Relaxed structures from a DFT study of a neutral B atom on Ge's site in H-covered Ge(001)-2×1

They can include metastable forms and reference structures, such as a clean host or a free molecule. Learned potentials proposed many of the starting structures, and made any amorphous part.

A slab (BGe111H24), relaxed in r2SCAN+rVV10 with the first 32 atoms held:
136
Lattice="11.3144 0 0 0 11.3144 0 0 0 32.5" pbc="T T F"
H 3.415 0.586 6
H 9.072 0.586 6
H 5.071 2.242 6
H 10.728 2.242 6
H 0.586 3.415 6
H 6.244 3.415 6
H 2.242 5.071 6
H 7.899 5.071 6
H 3.415 6.244 6
H 9.072 6.244 6
H 5.071 7.899 6
H 10.728 7.899 6
H 0.586 9.072 6
H 6.244 9.072 6
H 2.242 10.728 6
H 7.899 10.728 6
Ge 4.243 1.414 7
Ge 9.9 1.414 7
Ge 1.414 4.243 7
Ge 7.072 4.243 7
Ge 4.243 7.072 7
Ge 9.9 7.072 7
Ge 1.414 9.9 7
Ge 7.072 9.9 7
Ge 0 0 8.414
Ge 5.657 0 8.414
Ge 2.829 2.829 8.414
Ge 8.486 2.829 8.414
Ge 0 5.657 8.414
Ge 5.657 5.657 8.414
Ge 2.829 8.486 8.414
Ge 8.486 8.486 8.414
Ge 1.414 1.414 9.817
Ge 7.072 1.414 9.825
Ge 4.243 4.243 9.824
Ge 9.9 4.243 9.817
Ge 1.415 7.071 9.825
Ge 7.072 7.072 9.816
Ge 4.243 9.9 9.817
Ge 9.9 9.9 9.824
Ge 2.828 0 11.228
Ge 8.486 0 11.243
Ge 0 2.828 11.228
Ge 5.657 2.829 11.243
Ge 2.829 5.657 11.243
Ge 8.486 5.657 11.228
Ge 0 8.486 11.243
Ge 5.657 8.485 11.228
Ge 4.237 1.409 12.646
Ge 9.906 1.42 12.646
Ge 1.409 4.237 12.646
Ge 7.077 4.251 12.646
Ge 4.251 7.077 12.646
Ge 9.893 7.065 12.646
Ge 1.42 9.906 12.646
Ge 7.065 9.893 12.645
Ge 0.008 0.008 14.068
Ge 2.82 2.82 14.067
Ge 8.494 2.839 14.065
Ge 11.306 5.648 14.065
Ge 5.667 5.667 14.07
Ge 2.839 8.494 14.065
Ge 8.475 8.475 14.066
Ge 5.648 11.306 14.065
Ge 7.07 1.416 15.447
Ge 1.416 7.07 15.447
Ge 9.898 9.898 15.448
Ge 1.414 1.414 15.503
Ge 4.243 4.243 15.451
Ge 9.9 4.243 15.5
Ge 7.073 7.073 15.509
Ge 4.243 9.9 15.5
Ge 8.484 0.001 16.858
Ge 5.657 2.828 16.864
Ge 11.313 2.83 16.937
Ge 2.828 5.657 16.864
Ge 8.49 5.655 16.943
Ge 0.001 8.484 16.858
Ge 5.655 8.49 16.943
Ge 2.83 11.313 16.937
Ge 4.269 1.441 18.31
Ge 9.87 1.385 18.305
Ge 7.044 4.212 18.31
Ge 1.441 4.269 18.31
Ge 4.212 7.044 18.31
Ge 9.939 7.097 18.31
Ge 1.385 9.871 18.305
Ge 7.096 9.939 18.31
Ge 5.693 0.047 19.75
Ge 8.446 2.782 19.737
Ge 2.863 2.863 19.737
Ge 5.62 5.62 19.734
Ge 0.047 5.693 19.75
Ge 2.782 8.447 19.737
Ge 8.527 8.527 19.721
Ge 11.278 11.279 19.731
Ge 1.411 1.411 21.039
Ge 9.896 4.238 21.027
Ge 7.079 7.08 21.013
Ge 4.238 9.896 21.027
Ge 4.239 4.239 21.247
Ge 9.902 9.902 21.24
Ge 7.064 1.429 21.276
Ge 1.429 7.064 21.276
Ge 11.308 2.83 22.413
Ge 8.473 5.646 22.389
Ge 5.646 8.473 22.389
Ge 2.83 11.308 22.413
Ge 11.296 8.481 22.725
Ge 8.481 11.296 22.725
Ge 5.682 2.889 22.752
Ge 2.889 5.682 22.752
Ge 4.17 1.333 23.962
Ge 9.952 1.528 23.985
Ge 1.333 4.171 23.962
Ge 7.039 4.545 24.038
Ge 4.545 7.04 24.038
Ge 9.753 6.998 23.968
Ge 6.997 9.753 23.968
Ge 1.528 9.952 23.985
B 6.196 6.196 25.071
Ge 0.526 0.526 25.227
Ge 2.29 2.29 25.223
Ge 8.932 3.426 25.206
Ge 10.756 5.133 25.206
Ge 7.715 7.715 25.186
Ge 3.426 8.932 25.206
Ge 5.132 10.756 25.207
H 5.896 5.895 26.196
H 11.149 5.516 26.644
H 8.114 8.115 26.62
H 5.515 11.15 26.644
H 0.153 0.154 26.672
H 2.67 2.67 26.664
H 8.632 3.02 26.661
H 3.02 8.632 26.661

A slab (BGe111H24), relaxed in r2SCAN+rVV10 with the first 32 atoms held:
136
Lattice="11.3144 0 0 0 11.3144 0 0 0 32.5" pbc="T T F"
H 3.415 0.586 6
H 9.072 0.586 6
H 5.071 2.242 6
H 10.728 2.242 6
H 0.586 3.415 6
H 6.244 3.415 6
H 2.242 5.071 6
H 7.899 5.071 6
H 3.415 6.244 6
H 9.072 6.244 6
H 5.071 7.899 6
H 10.728 7.899 6
H 0.586 9.072 6
H 6.244 9.072 6
H 2.242 10.728 6
H 7.899 10.728 6
Ge 4.243 1.414 7
Ge 9.9 1.414 7
Ge 1.414 4.243 7
Ge 7.072 4.243 7
Ge 4.243 7.072 7
Ge 9.9 7.072 7
Ge 1.414 9.9 7
Ge 7.072 9.9 7
Ge 0 0 8.414
Ge 5.657 0 8.414
Ge 2.829 2.829 8.414
Ge 8.486 2.829 8.414
Ge 0 5.657 8.414
Ge 5.657 5.657 8.414
Ge 2.829 8.486 8.414
Ge 8.486 8.486 8.414
Ge 1.414 1.414 9.817
Ge 7.072 1.415 9.825
Ge 4.244 4.243 9.825
Ge 9.899 4.243 9.817
Ge 1.414 7.072 9.824
Ge 7.071 7.071 9.817
Ge 4.243 9.9 9.817
Ge 9.9 9.9 9.824
Ge 2.829 0 11.229
Ge 8.486 -0.001 11.242
Ge -0.001 2.828 11.228
Ge 5.659 2.83 11.244
Ge 2.828 5.657 11.242
Ge 8.484 5.656 11.23
Ge 0 8.486 11.243
Ge 5.657 8.485 11.228
Ge 4.239 1.41 12.645
Ge 9.905 1.42 12.645
Ge 1.408 4.237 12.644
Ge 4.248 7.077 12.646
Ge 9.893 7.065 12.644
Ge 1.42 9.906 12.647
Ge 7.065 9.893 12.644
Ge 7.078 4.249 12.652
Ge 0.008 0.009 14.067
Ge 2.821 2.822 14.065
Ge 8.496 2.834 14.071
Ge 11.304 5.648 14.064
Ge 5.662 5.668 14.071
Ge 2.838 8.494 14.067
Ge 8.476 8.475 14.064
Ge 5.65 11.306 14.064
Ge 1.412 7.069 15.447
Ge 9.898 9.898 15.447
Ge 1.417 1.416 15.499
Ge 7.072 1.41 15.454
Ge 4.239 4.243 15.455
Ge 9.904 4.241 15.503
Ge 7.07 7.075 15.504
Ge 4.245 9.902 15.499
Ge 2.831 0.003 16.935
Ge 0.011 2.832 16.941
Ge 5.655 2.827 16.865
Ge 2.821 5.658 16.868
Ge 8.479 5.651 16.934
Ge 5.66 8.496 16.942
Ge 11.312 8.484 16.858
Ge 8.487 11.307 16.868
Ge 4.269 1.441 18.313
Ge 9.88 1.385 18.299
Ge 7.04 4.211 18.312
Ge 1.447 4.269 18.329
Ge 4.214 7.052 18.299
Ge 9.922 7.094 18.296
Ge 1.387 9.873 18.297
Ge 7.098 9.933 18.329
Ge 8.453 2.778 19.729
Ge 5.606 5.624 19.729
Ge 0.016 5.692 19.738
Ge 2.793 8.458 19.729
Ge 8.521 8.502 19.738
Ge 11.287 11.279 19.729
Ge 5.698 0.059 19.761
Ge 2.888 2.869 19.76
Ge 1.421 1.413 21.036
Ge 9.867 4.25 21.034
Ge 7.078 7.038 21.034
Ge 4.242 9.907 21.036
Ge 1.41 7.074 21.224
Ge 9.903 9.895 21.225
Ge 7.061 1.456 21.283
Ge 4.285 4.232 21.283
Ge 2.875 0.047 22.43
Ge 11.287 2.818 22.39
Ge 5.646 8.459 22.391
Ge 8.363 5.534 22.463
Ge 2.809 5.655 22.694
Ge 0 8.486 22.691
Ge 8.484 11.295 22.695
Ge 5.865 3.037 22.824
B 7.212 4.384 23.806
Ge 9.787 6.958 23.903
Ge 4.249 1.42 23.965
Ge 9.911 1.544 23.966
Ge 1.283 4.158 23.958
Ge 4.373 7.082 23.966
Ge 6.987 9.768 23.959
Ge 1.516 10.001 23.966
Ge 8.729 3.482 24.99
Ge 6.311 5.9 24.99
Ge 0.508 0.571 25.214
Ge 2.306 2.311 25.206
Ge 10.666 5.077 25.179
Ge 7.906 7.838 25.179
Ge 3.4 8.994 25.213
Ge 5.14 10.791 25.206
H 8.323 3.105 26.43
H 5.934 5.495 26.43
H 11.025 5.428 26.634
H 8.257 8.196 26.634
H 0.161 0.183 26.662
H 2.645 2.708 26.653
H 3.012 8.647 26.662
H 5.536 11.131 26.654

A slab (BGe111H24), relaxed in r2SCAN+rVV10 with the first 32 atoms held:
136
Lattice="11.3144 0 0 0 11.3144 0 0 0 32.5" pbc="T T F"
H 3.415 0.586 6
H 9.072 0.586 6
H 5.071 2.242 6
H 10.728 2.242 6
H 0.586 3.415 6
H 6.244 3.415 6
H 2.242 5.071 6
H 7.899 5.071 6
H 3.415 6.244 6
H 9.072 6.244 6
H 5.071 7.899 6
H 10.728 7.899 6
H 0.586 9.072 6
H 6.244 9.072 6
H 2.242 10.728 6
H 7.899 10.728 6
Ge 4.243 1.414 7
Ge 9.9 1.414 7
Ge 1.414 4.243 7
Ge 7.072 4.243 7
Ge 4.243 7.072 7
Ge 9.9 7.072 7
Ge 1.414 9.9 7
Ge 7.072 9.9 7
Ge 0 0 8.414
Ge 5.657 0 8.414
Ge 2.829 2.829 8.414
Ge 8.486 2.829 8.414
Ge 0 5.657 8.414
Ge 5.657 5.657 8.414
Ge 2.829 8.486 8.414
Ge 8.486 8.486 8.414
Ge 1.414 1.414 9.816
Ge 7.07 1.416 9.826
Ge 4.244 4.242 9.826
Ge 9.9 4.243 9.816
Ge 1.414 7.072 9.825
Ge 7.072 7.071 9.816
Ge 4.243 9.9 9.816
Ge 9.9 9.9 9.825
Ge 2.828 0 11.228
Ge 8.485 0 11.242
Ge 0 2.829 11.227
Ge 2.829 5.657 11.242
Ge 8.486 5.657 11.228
Ge 0 8.486 11.245
Ge 5.657 8.486 11.227
Ge 5.657 2.829 11.25
Ge 9.906 1.421 12.644
Ge 1.408 4.236 12.644
Ge 4.25 7.077 12.644
Ge 9.893 7.065 12.647
Ge 1.421 9.907 12.647
Ge 7.064 9.894 12.644
Ge 4.233 1.405 12.65
Ge 7.081 4.252 12.65
Ge 0.008 0.012 14.066
Ge 2.815 2.819 14.069
Ge 8.499 2.838 14.07
Ge 11.306 5.645 14.066
Ge 5.666 5.671 14.07
Ge 2.84 8.494 14.066
Ge 8.474 8.478 14.066
Ge 5.648 11.301 14.07
Ge 7.069 1.417 15.446
Ge 4.245 4.24 15.446
Ge 1.417 7.069 15.443
Ge 9.897 9.903 15.443
Ge 1.406 1.417 15.509
Ge 9.908 4.24 15.509
Ge 7.068 7.08 15.509
Ge 4.246 9.892 15.509
Ge 0 8.486 16.848
Ge 2.832 0.004 16.933
Ge 8.483 0.003 16.856
Ge 5.657 2.829 16.864
Ge 2.831 5.654 16.856
Ge 8.482 5.653 16.933
Ge 0 2.829 16.966
Ge 5.657 8.486 16.966
Ge 4.27 1.442 18.309
Ge 9.842 1.391 18.322
Ge 7.044 4.216 18.309
Ge 1.472 4.266 18.322
Ge 4.22 7.014 18.322
Ge 9.927 7.099 18.289
Ge 1.387 9.873 18.289
Ge 7.094 9.958 18.322
Ge 0.039 5.694 19.712
Ge 2.791 8.447 19.712
Ge 8.522 8.525 19.712
Ge 11.275 11.278 19.712
Ge 5.713 0.089 19.769
Ge 8.397 2.773 19.769
Ge 2.917 2.884 19.769
Ge 5.601 5.568 19.769
Ge 1.421 1.418 20.989
Ge 9.893 4.239 20.989
Ge 7.068 7.065 20.99
Ge 4.246 9.907 20.989
Ge 1.429 7.057 21.219
Ge 9.885 9.915 21.219
Ge 6.914 1.572 21.381
Ge 4.4 4.086 21.381
Ge 2.88 0.052 22.365
Ge 0 2.829 22.37
Ge 8.434 5.606 22.365
Ge 5.657 8.486 22.37
B 5.657 2.829 22.626
Ge 8.454 0.032 22.666
Ge 2.86 5.625 22.666
Ge 0 8.486 22.681
Ge 4.336 1.507 23.738
Ge 6.978 4.15 23.738
Ge 10 1.486 23.938
Ge 1.314 4.172 23.938
Ge 9.781 6.953 23.915
Ge 4.314 7.171 23.938
Ge 7 9.801 23.938
Ge 1.533 10.019 23.915
Ge 2.42 2.324 25.098
Ge 8.894 3.334 25.098
Ge 6.162 6.066 25.098
Ge 5.152 10.906 25.098
Ge 0.615 0.586 25.175
Ge 10.699 5.071 25.175
Ge 7.9 7.87 25.175
Ge 3.414 9.102 25.175
H 2.801 2.692 26.545
H 8.513 2.966 26.544
H 5.794 5.684 26.544
H 5.52 11.288 26.544
H 0.272 0.224 26.631
H 11.042 5.433 26.631
H 8.261 8.214 26.631
H 3.052 8.758 26.631

A slab (BGe111H24), relaxed in r2SCAN+rVV10 with the first 32 atoms held:
136
Lattice="11.3144 0 0 0 11.3144 0 0 0 32.5" pbc="T T F"
H 3.415 0.586 6
H 9.072 0.586 6
H 5.071 2.242 6
H 10.728 2.242 6
H 0.586 3.415 6
H 6.244 3.415 6
H 2.242 5.071 6
H 7.899 5.071 6
H 3.415 6.244 6
H 9.072 6.244 6
H 5.071 7.899 6
H 10.728 7.899 6
H 0.586 9.072 6
H 6.244 9.072 6
H 2.242 10.728 6
H 7.899 10.728 6
Ge 4.243 1.414 7
Ge 9.9 1.414 7
Ge 1.414 4.243 7
Ge 7.072 4.243 7
Ge 4.243 7.072 7
Ge 9.9 7.072 7
Ge 1.414 9.9 7
Ge 7.072 9.9 7
Ge 0 0 8.414
Ge 5.657 0 8.414
Ge 2.829 2.829 8.414
Ge 8.486 2.829 8.414
Ge 0 5.657 8.414
Ge 5.657 5.657 8.414
Ge 2.829 8.486 8.414
Ge 8.486 8.486 8.414
Ge 1.414 1.414 9.817
Ge 7.071 1.414 9.823
Ge 4.243 4.243 9.823
Ge 9.898 4.245 9.818
Ge 1.414 7.072 9.823
Ge 7.073 7.07 9.818
Ge 4.243 9.9 9.817
Ge 9.9 9.9 9.823
Ge 2.829 0 11.232
Ge 8.486 0 11.241
Ge -0.001 2.83 11.228
Ge 5.657 2.828 11.241
Ge 2.829 5.657 11.241
Ge 8.486 5.657 11.237
Ge 0 8.486 11.241
Ge 5.658 8.485 11.228
Ge 4.238 1.41 12.647
Ge 9.904 1.42 12.643
Ge 1.408 4.239 12.643
Ge 4.249 7.076 12.643
Ge 1.419 9.904 12.647
Ge 7.067 9.894 12.643
Ge 7.073 4.244 12.651
Ge 9.899 7.07 12.651
Ge 0.005 0.009 14.065
Ge 2.819 2.824 14.065
Ge 8.492 2.831 14.07
Ge 5.659 5.663 14.07
Ge 11.312 5.651 14.07
Ge 2.838 8.491 14.065
Ge 8.48 8.483 14.07
Ge 5.652 11.305 14.065
Ge 1.412 1.417 15.494
Ge 7.074 1.404 15.46
Ge 4.232 4.245 15.46
Ge 9.897 4.246 15.494
Ge 1.425 7.069 15.459
Ge 7.074 7.068 15.494
Ge 4.245 9.898 15.494
Ge 9.898 9.911 15.46
Ge 2.829 0 16.923
Ge 8.486 0 16.896
Ge 5.656 2.828 16.859
Ge 11.31 2.833 16.926
Ge 2.828 5.657 16.896
Ge 8.486 5.657 16.935
Ge 0.001 8.487 16.859
Ge 5.661 8.482 16.926
Ge 4.266 1.437 18.296
Ge 9.87 1.422 18.323
Ge 7.041 4.213 18.302
Ge 1.406 4.273 18.323
Ge 4.251 7.041 18.323
Ge 9.93 7.102 18.302
Ge 1.391 9.877 18.296
Ge 7.102 9.892 18.323
Ge 5.692 0.025 19.715
Ge 2.854 2.863 19.715
Ge 2.803 8.451 19.715
Ge 11.28 11.289 19.715
Ge 8.467 2.85 19.764
Ge 5.678 5.639 19.764
Ge 11.293 5.676 19.764
Ge 8.504 8.465 19.764
Ge 1.39 1.439 21.026
Ge 4.267 9.876 21.025
Ge 7.069 1.418 21.2
Ge 4.247 4.241 21.2
Ge 9.726 4.417 21.164
Ge 7.246 6.897 21.164
Ge 1.41 7.074 21.2
Ge 9.902 9.896 21.2
B 8.486 5.657 22.341
Ge 2.829 0 22.388
Ge 11.254 2.889 22.36
Ge 5.718 8.426 22.36
Ge 8.486 0 22.67
Ge 5.705 2.876 22.663
Ge 2.829 5.657 22.67
Ge 11.267 8.439 22.663
Ge 7.316 4.487 23.674
Ge 9.656 6.827 23.674
Ge 4.183 1.355 23.936
Ge 9.978 1.516 23.933
Ge 1.313 4.165 23.933
Ge 4.344 7.149 23.933
Ge 6.994 9.799 23.933
Ge 1.474 9.96 23.936
Ge 8.982 3.409 25.121
Ge 10.734 5.162 25.121
Ge 6.238 6.153 25.121
Ge 7.99 7.905 25.121
Ge 0.529 0.535 25.188
Ge 2.294 2.3 25.188
Ge 3.363 9.014 25.188
Ge 5.129 10.78 25.188
H 8.481 3.069 26.533
H 5.898 5.652 26.533
H 11.075 5.662 26.533
H 8.491 8.246 26.533
H 0.152 0.167 26.633
H 2.662 2.677 26.634
H 2.995 8.637 26.634
H 5.505 11.148 26.634

A slab (BGe111H24), relaxed in r2SCAN+rVV10 with the first 32 atoms held:
136
Lattice="11.3144 0 0 0 11.3144 0 0 0 32.5" pbc="T T F"
H 3.415 0.586 6
H 9.072 0.586 6
H 5.071 2.242 6
H 10.728 2.242 6
H 0.586 3.415 6
H 6.244 3.415 6
H 2.242 5.071 6
H 7.899 5.071 6
H 3.415 6.244 6
H 9.072 6.244 6
H 5.071 7.899 6
H 10.728 7.899 6
H 0.586 9.072 6
H 6.244 9.072 6
H 2.242 10.728 6
H 7.899 10.728 6
Ge 4.243 1.414 7
Ge 9.9 1.414 7
Ge 1.414 4.243 7
Ge 7.072 4.243 7
Ge 4.243 7.072 7
Ge 9.9 7.072 7
Ge 1.414 9.9 7
Ge 7.072 9.9 7
Ge 0 0 8.414
Ge 5.657 0 8.414
Ge 2.829 2.829 8.414
Ge 8.486 2.829 8.414
Ge 0 5.657 8.414
Ge 5.657 5.657 8.414
Ge 2.829 8.486 8.414
Ge 8.486 8.486 8.414
Ge 1.414 1.415 9.816
Ge 7.071 1.414 9.824
Ge 4.243 4.243 9.829
Ge 9.9 4.243 9.815
Ge 1.414 7.071 9.824
Ge 7.071 7.071 9.816
Ge 4.243 9.9 9.815
Ge 9.9 9.9 9.825
Ge 2.83 0 11.227
Ge 8.485 0.001 11.244
Ge 0 2.83 11.227
Ge 5.661 2.825 11.248
Ge 2.825 5.66 11.248
Ge 8.486 5.656 11.227
Ge 0.001 8.485 11.244
Ge 5.656 8.486 11.227
Ge 4.238 1.403 12.649
Ge 9.907 1.423 12.644
Ge 1.403 4.238 12.649
Ge 7.083 4.248 12.649
Ge 4.248 7.083 12.649
Ge 9.893 7.063 12.644
Ge 1.423 9.906 12.644
Ge 7.063 9.893 12.644
Ge 0.011 0.011 14.061
Ge 2.822 2.822 14.062
Ge 8.504 2.839 14.075
Ge 11.296 5.647 14.076
Ge 5.664 5.664 14.063
Ge 2.839 8.504 14.075
Ge 8.474 8.474 14.062
Ge 5.646 11.296 14.075
Ge 7.069 1.417 15.443
Ge 4.243 4.243 15.447
Ge 1.417 7.069 15.443
Ge 9.9 9.9 15.434
Ge 1.417 1.417 15.494
Ge 9.9 4.243 15.53
Ge 7.068 7.069 15.495
Ge 4.243 9.9 15.53
Ge 8.486 -0.001 16.846
Ge -0.001 8.487 16.846
Ge 5.657 2.829 16.862
Ge 2.829 5.657 16.862
Ge 2.833 0.033 16.956
Ge 0.033 2.833 16.956
Ge 8.453 5.652 16.956
Ge 5.652 8.453 16.956
Ge 9.875 1.39 18.283
Ge 4.252 1.501 18.341
Ge 6.985 4.234 18.342
Ge 1.501 4.252 18.341
Ge 4.233 6.985 18.342
Ge 9.925 7.096 18.283
Ge 1.39 9.875 18.283
Ge 7.096 9.926 18.283
Ge 5.693 0.047 19.698
Ge 8.439 2.793 19.698
Ge 0.046 5.693 19.698
Ge 2.793 8.439 19.698
Ge 8.501 8.501 19.7
Ge 11.299 11.3 19.7
Ge 3.026 3.026 19.88
Ge 5.46 5.46 19.881
Ge 1.464 1.464 20.962
Ge 9.9 4.243 20.987
Ge 7.022 7.022 20.962
Ge 4.243 9.9 20.987
Ge 7.021 1.465 21.209
B 4.243 4.243 21.181
Ge 1.465 7.021 21.209
Ge 9.9 9.9 21.195
Ge 2.815 0.007 22.351
Ge 0.007 2.815 22.351
Ge 8.479 5.671 22.351
Ge 5.67 8.479 22.35
Ge 5.484 3.001 22.467
Ge 3.001 5.485 22.467
Ge 8.465 0.021 22.642
Ge 0.021 8.465 22.642
Ge 4.161 1.382 23.854
Ge 9.982 1.491 23.909
Ge 1.382 4.161 23.854
Ge 7.104 4.325 23.854
Ge 9.818 6.995 23.908
Ge 4.324 7.104 23.854
Ge 6.994 9.818 23.909
Ge 1.491 9.983 23.909
Ge 2.29 2.29 25.15
Ge 8.995 3.372 25.116
Ge 10.805 5.114 25.116
Ge 6.196 6.196 25.15
Ge 3.372 8.995 25.116
Ge 5.113 10.805 25.116
Ge 0.528 0.528 25.176
Ge 7.957 7.958 25.176
H 0.145 0.145 26.615
H 2.674 2.674 26.59
H 8.626 3.019 26.568
H 11.174 5.468 26.568
H 5.811 5.812 26.59
H 8.341 8.341 26.615
H 3.018 8.626 26.568
H 5.467 11.174 26.568

A slab (BGe111H24), relaxed in r2SCAN+rVV10 with the first 32 atoms held:
136
Lattice="11.3144 0 0 0 11.3144 0 0 0 32.5" pbc="T T F"
H 3.415 0.586 6
H 9.072 0.586 6
H 5.071 2.242 6
H 10.728 2.242 6
H 0.586 3.415 6
H 6.244 3.415 6
H 2.242 5.071 6
H 7.899 5.071 6
H 3.415 6.244 6
H 9.072 6.244 6
H 5.071 7.899 6
H 10.728 7.899 6
H 0.586 9.072 6
H 6.244 9.072 6
H 2.242 10.728 6
H 7.899 10.728 6
Ge 4.243 1.414 7
Ge 9.9 1.414 7
Ge 1.414 4.243 7
Ge 7.072 4.243 7
Ge 4.243 7.072 7
Ge 9.9 7.072 7
Ge 1.414 9.9 7
Ge 7.072 9.9 7
Ge 0 0 8.414
Ge 5.657 0 8.414
Ge 2.829 2.829 8.414
Ge 8.486 2.829 8.414
Ge 0 5.657 8.414
Ge 5.657 5.657 8.414
Ge 2.829 8.486 8.414
Ge 8.486 8.486 8.414
Ge 1.414 1.414 9.818
Ge 7.071 1.414 9.822
Ge 4.243 4.243 9.822
Ge 9.9 4.243 9.817
Ge 1.414 7.072 9.822
Ge 7.071 7.072 9.822
Ge 4.243 9.9 9.817
Ge 9.9 9.9 9.822
Ge 2.829 -0.001 11.231
Ge 8.485 -0.001 11.24
Ge -0.001 2.829 11.231
Ge 5.658 2.829 11.24
Ge 2.829 5.658 11.24
Ge 8.489 5.654 11.235
Ge -0.001 8.485 11.24
Ge 5.654 8.489 11.235
Ge 4.24 1.411 12.644
Ge 9.903 1.418 12.644
Ge 1.411 4.24 12.644
Ge 7.077 4.243 12.649
Ge 4.242 7.077 12.649
Ge 9.9 7.066 12.649
Ge 1.418 9.903 12.644
Ge 7.066 9.9 12.649
Ge 0.005 0.005 14.063
Ge 5.652 0.003 14.074
Ge 2.823 2.824 14.063
Ge 8.491 2.825 14.074
Ge 0.003 5.652 14.074
Ge 5.667 5.667 14.064
Ge 2.825 8.491 14.074
Ge 8.476 8.476 14.064
Ge 4.245 4.245 15.447
Ge 9.897 9.898 15.447
Ge 1.414 1.414 15.486
Ge 7.071 1.414 15.482
Ge 9.9 4.242 15.488
Ge 1.414 7.072 15.482
Ge 7.071 7.072 15.498
Ge 4.242 9.901 15.488
Ge 2.828 0.001 16.919
Ge 0 2.828 16.919
Ge 5.661 2.859 16.886
Ge 2.859 5.662 16.886
Ge 8.491 5.652 16.928
Ge 5.652 8.491 16.928
Ge 11.283 8.482 16.886
Ge 8.481 11.284 16.886
Ge 4.269 1.44 18.288
Ge 9.874 1.388 18.288
Ge 1.44 4.269 18.288
Ge 7.033 4.273 18.336
Ge 4.272 7.033 18.336
Ge 9.87 7.11 18.336
Ge 1.388 9.874 18.288
Ge 7.11 9.871 18.336
Ge 5.69 0.022 19.703
Ge 8.453 2.807 19.703
Ge 2.883 2.883 19.707
Ge 0.022 5.69 19.703
Ge 2.807 8.453 19.703
Ge 11.26 11.26 19.707
Ge 5.805 5.805 19.856
Ge 8.338 8.338 19.856
Ge 1.414 1.414 20.997
Ge 9.842 4.301 21.018
B 7.071 7.072 20.985
Ge 4.3 9.843 21.018
Ge 7.072 1.414 21.198
Ge 4.299 4.299 21.166
Ge 1.414 7.072 21.198
Ge 9.844 9.844 21.166
Ge 8.309 5.834 22.195
Ge 5.834 8.309 22.194
Ge 11.293 2.85 22.357
Ge 2.85 11.293 22.357
Ge 5.649 2.845 22.645
Ge 2.845 5.649 22.645
Ge 11.298 8.494 22.645
Ge 8.494 11.298 22.645
Ge 7.156 4.393 23.83
Ge 9.751 6.988 23.83
Ge 4.393 7.155 23.83
Ge 6.988 9.75 23.83
Ge 4.165 1.331 23.915
Ge 9.979 1.498 23.915
Ge 1.331 4.165 23.915
Ge 1.498 9.978 23.915
Ge 8.992 3.397 25.105
Ge 10.747 5.152 25.106
Ge 3.397 8.991 25.105
Ge 5.152 10.747 25.105
Ge 0.533 0.533 25.178
Ge 2.296 2.296 25.178
Ge 6.19 6.19 25.179
Ge 7.954 7.954 25.179
H 8.559 3.059 26.543
H 11.085 5.584 26.543
H 3.059 8.559 26.543
H 5.585 11.084 26.543
H 0.155 0.154 26.62
H 2.675 2.674 26.62
H 5.79 5.79 26.61
H 8.354 8.354 26.61
